Relaxed structures: P63/m LaBr3(11-20) on Pmn21 Te2SO7(010)

2 cells of LaBr3(11-20) on 3 of Te2SO7(010), with [0001] along [100]; the film is strained by −0.1% and −2.3% in the plane and +1.8% along its normal. The learned potential PET-MAD placed the film on the substrate, for up to three pairs of terminations. DFT then relaxed up to 6 Å on each side of the interface, with the rest of the substrate held and the rest of the film rigid, and the same atoms of each slab alone.

The interface (60 Br, 20 La, 126 O, 18 S and 36 Te atoms), relaxed in r2SCAN+rVV10:
260
Lattice="0 8.8242 0 -13.7936 0 0 0 0 57.6" pbc="T T F"
O -13.474 4.415 6.776
O -8.877 4.415 6.776
O -4.279 4.415 6.776
S -9.466 4.416 8.064
S -4.868 4.416 8.064
S -0.27 4.416 8.064
O -10.331 3.195 8.279
O -5.733 3.195 8.279
O -1.135 3.195 8.279
O -10.328 5.638 8.281
O -5.73 5.638 8.281
O -1.132 5.638 8.281
O -13.063 4.413 9.194
O -8.465 4.413 9.194
O -3.867 4.413 9.194
Te -11.491 2.673 10.047
Te -6.893 2.673 10.047
Te -2.295 2.673 10.047
Te -11.498 6.148 10.055
Te -6.9 6.148 10.055
Te -2.302 6.148 10.055
O -9.819 1.97 10.663
O -5.221 1.97 10.663
O -0.623 1.97 10.663
O -10.977 4.411 10.717
O -6.379 4.411 10.717
O -1.781 4.411 10.717
O -9.829 6.855 10.67
O -5.231 6.855 10.67
O -0.633 6.855 10.67
O -12.108 2.403 11.971
O -7.51 2.403 11.971
O -2.912 2.403 11.971
O -12.116 6.41 11.977
O -7.518 6.41 11.977
O -2.92 6.41 11.977
O -13.28 8.822 12.007
O -8.683 8.822 12.007
O -4.085 8.822 12.007
Te -9.2 1.777 12.577
Te -4.602 1.777 12.577
Te -0.004 1.777 12.577
Te -9.204 7.047 12.582
Te -4.606 7.047 12.582
Te -0.009 7.047 12.582
O -13.658 4.412 13.574
O -9.06 4.412 13.574
O -4.462 4.412 13.574
O -10.772 0 13.704
O -6.175 0 13.704
O -1.577 0 13.704
O -12.692 1.22 14.494
O -8.094 1.22 14.494
O -3.496 1.22 14.494
O -12.692 7.604 14.494
O -8.094 7.604 14.494
O -3.496 7.604 14.494
S -11.856 0 14.699
S -7.258 0 14.699
S -2.66 0 14.699
S -9.557 4.412 14.945
S -4.959 4.412 14.945
S -0.361 4.412 14.945
O -10.393 3.192 15.15
O -5.795 3.192 15.15
O -1.197 3.192 15.15
O -10.393 5.632 15.15
O -5.795 5.632 15.15
O -1.197 5.632 15.15
O -13.071 4.412 15.941
O -8.473 4.412 15.941
O -3.876 4.412 15.941
O -11.359 0 16.07
O -6.761 0 16.07
O -2.163 0 16.07
Te -11.512 2.643 17.048
Te -6.914 2.643 17.048
Te -2.316 2.643 17.048
Te -11.512 6.181 17.048
Te -6.914 6.181 17.048
Te -2.316 6.181 17.048
O -9.792 2.091 17.633
O -5.194 2.091 17.633
O -0.596 2.091 17.633
O -9.792 6.733 17.633
O -5.194 6.733 17.633
O -0.596 6.733 17.633
O -11.077 4.412 17.657
O -6.479 4.412 17.657
O -1.881 4.412 17.657
O -13.376 0 18.918
O -8.778 0 18.918
O -4.18 0 18.918
O -12.091 2.321 18.942
O -7.493 2.321 18.942
O -2.895 2.321 18.942
O -12.091 6.503 18.942
O -7.493 6.503 18.942
O -2.895 6.503 18.942
Te -9.213 1.769 19.527
Te -4.615 1.769 19.527
Te -0.017 1.769 19.527
Te -9.213 7.055 19.527
Te -4.615 7.055 19.527
Te -0.017 7.055 19.527
O -13.658 4.412 20.505
O -9.06 4.412 20.505
O -4.462 4.412 20.505
O -10.772 0 20.634
O -6.175 0 20.634
O -1.577 0 20.634
O -12.692 1.22 21.425
O -8.094 1.22 21.425
O -3.496 1.22 21.425
O -12.692 7.604 21.425
O -8.094 7.604 21.425
O -3.496 7.604 21.425
S -11.856 0 21.63
S -7.258 0 21.63
S -2.66 0 21.63
S -9.557 4.412 21.875
S -4.959 4.412 21.875
S -0.361 4.412 21.875
O -10.393 3.192 22.081
O -5.795 3.192 22.081
O -1.197 3.192 22.081
O -10.393 5.632 22.081
O -5.795 5.632 22.081
O -1.197 5.632 22.081
O -13.071 4.412 22.871
O -8.473 4.412 22.871
O -3.876 4.412 22.871
O -11.36 0 23.005
O -6.763 -0.001 23.006
O -2.161 0.001 23.005
Te -11.541 2.646 23.986
Te -6.892 2.645 23.974
Te -2.334 2.637 24.002
Te -11.541 6.179 23.987
Te -6.895 6.18 23.97
Te -2.337 6.183 24.003
O -6.361 4.413 24.543
O -9.855 2.023 24.614
O -5.224 1.982 24.589
O -0.621 2.091 24.613
O -11.015 4.412 24.557
O -1.866 4.41 24.587
O -0.627 6.733 24.619
O -9.858 6.805 24.617
O -5.228 6.843 24.585
O -8.559 0.003 25.806
O -13.671 0.001 25.853
O -2.912 2.398 25.905
O -12.22 2.498 25.879
O -7.563 2.511 25.871
O -12.215 6.331 25.881
O -7.56 6.315 25.869
O -2.919 6.418 25.905
O -3.981 8.821 25.869
Te -9.175 1.705 26.462
Te -4.606 1.708 26.511
Te -0.066 1.788 26.525
Te -0.063 7.038 26.528
Te -9.171 7.123 26.461
Te -4.612 7.111 26.507
O -11.022 8.823 26.564
O -6.115 0.003 27.131
S -11.581 0.003 27.974
O -1.534 8.811 28.049
O -12.463 1.208 28.108
O -12.455 7.617 28.11
O -7.862 1.216 28.227
O -7.867 7.597 28.234
O -3.599 1.218 28.346
O -3.602 7.592 28.342
S -7.018 8.818 28.39
S -2.821 8.815 28.758
O -10.491 0.004 28.896
O -6.238 8.823 29.572
O -2.741 8.806 30.202
Br -0.955 2.477 30.349
Br -0.961 6.298 30.346
Br -11.959 4.386 31.264
Br -12.154 8.793 31.363
Br -8.573 4.382 31.586
Br -8.675 8.792 31.658
La -1.271 8.796 32.23
La -1.073 4.385 32.586
La -10.375 2.182 32.708
La -10.376 6.583 32.712
Br -3.17 2.196 33.23
Br -3.17 6.569 33.23
Br -13.302 2.119 33.82
Br -13.303 6.647 33.823
Br -7.823 2.187 34.462
Br -7.822 6.574 34.463
Br -10.686 4.382 34.806
Br -10.665 8.797 34.818
Br -5.157 4.379 35.322
Br -5.178 8.791 35.321
Br -1.523 4.379 35.738
Br -1.588 8.792 35.67
La -3.456 2.173 36.605
La -8.078 4.379 36.595
La -3.456 6.585 36.605
La -8.078 8.791 36.595
Br -10.021 2.184 37.467
Br -10.021 6.596 37.467
Br -6.368 2.171 37.875
Br -6.368 6.584 37.875
Br -0.927 2.166 38.518
Br -0.927 6.578 38.518
Br -3.707 4.386 38.742
Br -3.707 8.798 38.742
Br -12.061 4.384 39.38
Br -12.061 8.796 39.38
Br -8.407 4.371 39.794
Br -8.407 8.783 39.794
La -10.353 2.173 40.664
La -1.181 4.379 40.655
La -10.353 6.585 40.664
La -1.181 8.791 40.655
Br -3.124 2.184 41.527
Br -3.124 6.596 41.527
Br -13.265 2.171 41.935
Br -13.265 6.584 41.935
Br -7.824 2.166 42.577
Br -7.824 6.578 42.577
Br -10.604 4.386 42.801
Br -10.604 8.798 42.801
Br -5.164 4.384 43.44
Br -5.164 8.796 43.44
Br -1.51 4.371 43.854
Br -1.51 8.783 43.854
La -3.456 2.173 44.724
La -8.078 4.379 44.714
La -3.456 6.585 44.724
La -8.078 8.791 44.714
Br -10.021 2.173 45.58
Br -10.021 6.585 45.58
Br -6.36 2.173 45.968
Br -6.36 6.585 45.968
Br -0.913 2.171 46.582
Br -0.913 6.583 46.582
Br -3.717 4.378 46.867
Br -3.717 8.79 46.867
Br -12.084 4.378 47.483
Br -12.084 8.79 47.483
Br -8.361 4.378 47.916
Br -8.361 8.79 47.916
La -1.198 4.376 48.696
La -1.198 8.788 48.696
La -10.389 2.173 48.767
La -10.389 6.585 48.767
Br -2.926 2.171 49.79
Br -2.926 6.583 49.79
Br -13.254 2.171 50.083
Br -13.254 6.583 50.083
Br -10.264 4.378 50.807
Br -10.264 8.79 50.807

The strained slab of P63/m LaBr3(11-20) alone (60 Br and 20 La atoms), relaxed in r2SCAN+rVV10:
80
Lattice="0 8.8242 0 -13.7936 0 0 0 0 33.6" pbc="T T F"
Br -1.27 2.165 6.655
Br -1.27 6.577 6.655
Br -12.102 4.372 7.363
Br -12.102 8.784 7.363
Br -8.638 4.372 7.673
Br -8.639 8.785 7.672
La -1.147 4.371 8.699
La -1.147 8.783 8.699
La -10.369 2.166 8.772
La -10.37 6.578 8.773
Br -3.183 2.164 9.544
Br -3.183 6.576 9.544
Br -13.255 2.165 9.996
Br -13.255 6.577 9.997
Br -7.833 2.167 10.582
Br -7.833 6.579 10.582
Br -10.651 4.373 10.888
Br -10.651 8.786 10.888
Br -5.191 4.372 11.485
Br -5.191 8.784 11.485
Br -1.521 4.371 11.878
Br -1.521 8.784 11.878
La -3.473 2.167 12.745
La -8.095 4.372 12.735
La -3.473 6.579 12.745
La -8.095 8.784 12.735
Br -10.038 2.177 13.607
Br -10.038 6.589 13.607
Br -6.385 2.165 14.015
Br -6.385 6.577 14.015
Br -0.944 2.159 14.658
Br -0.944 6.571 14.658
Br -3.724 4.38 14.882
Br -3.724 8.792 14.882
Br -12.078 4.378 15.52
Br -12.078 8.79 15.52
Br -8.424 4.364 15.934
Br -8.424 8.776 15.934
La -10.369 2.167 16.805
La -1.198 4.372 16.795
La -10.369 6.579 16.805
La -1.198 8.784 16.795
Br -3.141 2.177 17.667
Br -3.141 6.589 17.667
Br -13.282 2.165 18.075
Br -13.282 6.577 18.075
Br -7.84 2.159 18.718
Br -7.84 6.571 18.718
Br -10.621 4.38 18.942
Br -10.621 8.792 18.942
Br -5.181 4.378 19.58
Br -5.181 8.79 19.58
Br -1.527 4.364 19.994
Br -1.527 8.776 19.994
La -3.473 2.167 20.865
La -8.095 4.372 20.855
La -3.473 6.579 20.865
La -8.095 8.784 20.855
Br -10.037 2.166 21.72
Br -10.037 6.578 21.72
Br -6.377 2.167 22.109
Br -6.377 6.579 22.109
Br -0.93 2.164 22.722
Br -0.93 6.577 22.722
Br -3.734 4.371 23.007
Br -3.734 8.783 23.007
Br -12.101 4.371 23.624
Br -12.101 8.783 23.624
Br -8.378 4.371 24.057
Br -8.378 8.783 24.057
La -1.215 4.369 24.836
La -1.215 8.781 24.836
La -10.405 2.166 24.908
La -10.405 6.578 24.908
Br -2.943 2.164 25.93
Br -2.943 6.576 25.93
Br -13.27 2.164 26.223
Br -13.27 6.576 26.223
Br -10.281 4.371 26.948
Br -10.281 8.783 26.948
